Relaxed crystal structures

Li2BeSe2 (Ibam), relaxed in r2SCAN+rVV10:
{"group": "Ibam", "cell": {"a": 6.338, "b": 9.87, "c": 5.848}, "sites": [["Be", "4a", 0, 0, 0.25], ["Se", "8j", 0.1945, 0.1217, 0], ["Li", "8g", 0, 0.2967, 0.25]]}

Li2BeSe2 (P-4m2), relaxed in r2SCAN+rVV10:
{"group": "P-4m2", "cell": {"a": 3.674, "c": 5.968}, "sites": [["Be", "1a", 0, 0, 0], ["Se", "2g", 0, 0.5, 0.2255], ["Li", "2g", 0, 0.5, 0.6604]]}

Li2BeSe2 (I-42d), relaxed in r2SCAN+rVV10:
{"group": "I-42d", "cell": {"a": 5.741, "c": 10.121}, "sites": [["Be", "4a", 0, 0, 0], ["Se", "8d", 0.2065, 0.25, 0.125], ["Li", "8d", 0.6476, 0.25, 0.125]]}

Li2BeSe2 (P2/m), relaxed in r2SCAN+rVV10:
{"group": "P2/m", "cell": {"a": 6.951, "b": 3.814, "c": 6.377, "beta": 92}, "sites": [["Be", "2m", 0.1616, 0, 0.6245], ["Se", "2m", 0.8598, 0, 0.7323], ["Se", "2n", 0.3171, 0.5, 0.7514], ["Li", "2n", 0.6606, 0.5, 0.6399], ["Li", "1b", 0, 0.5, 0], ["Li", "1d", 0.5, 0, 0]]}

Li2PtSe2 (Cmc21), relaxed in r2SCAN+rVV10:
{"group": "Cmc2_1", "cell": {"a": 3.676, "b": 9.109, "c": 11.193}, "sites": [["Pt", "4a", 0, 0.1471, 0], ["Se", "4a", 0, 0.7334, 0.1307], ["Se", "4a", 0, 0.5608, 0.8691], ["Li", "4a", 0, 0.4468, 0.1208], ["Li", "4a", 0, 0.8476, 0.8969]]}

Li2PtSe2 (Immm), relaxed in r2SCAN+rVV10:
{"group": "Immm", "cell": {"a": 4.929, "b": 3.712, "c": 11.375}, "sites": [["Pt", "2a", 0, 0, 0], ["Se", "4j", 0.5, 0, 0.358], ["Li", "4i", 0, 0, 0.323]]}

Li2PdSe2 (Cmc21), relaxed in r2SCAN+rVV10:
{"group": "Cmc2_1", "cell": {"a": 3.656, "b": 9.219, "c": 10.845}, "sites": [["Pd", "4a", 0, 0.1463, 0], ["Se", "4a", 0, 0.7403, 0.1318], ["Se", "4a", 0, 0.549, 0.87], ["Li", "4a", 0, 0.4462, 0.1121], ["Li", "4a", 0, 0.8315, 0.8382]]}

Li2ZnSe2 (P2/m), relaxed in r2SCAN+rVV10:
{"group": "P2/m", "cell": {"a": 7.117, "b": 4.035, "c": 6.539, "beta": 90.29}, "sites": [["Zn", "2m", 0.1686, 0, 0.6312], ["Se", "2m", 0.8417, 0, 0.7521], ["Se", "2n", 0.3306, 0.5, 0.7597], ["Li", "2n", 0.6662, 0.5, 0.6389], ["Li", "1b", 0, 0.5, 0], ["Li", "1d", 0.5, 0, 0]]}

Li2ZnSe2 (P2/m), relaxed in r2SCAN:
{"group": "P2/m", "cell": {"a": 7.153, "b": 4.052, "c": 6.59, "beta": 90.37}, "sites": [["Zn", "2m", 0.1687, 0, 0.6313], ["Se", "2m", 0.8424, 0, 0.7499], ["Se", "2n", 0.3305, 0.5, 0.7584], ["Li", "2n", 0.6664, 0.5, 0.6387], ["Li", "1b", 0, 0.5, 0], ["Li", "1d", 0.5, 0, 0]]}
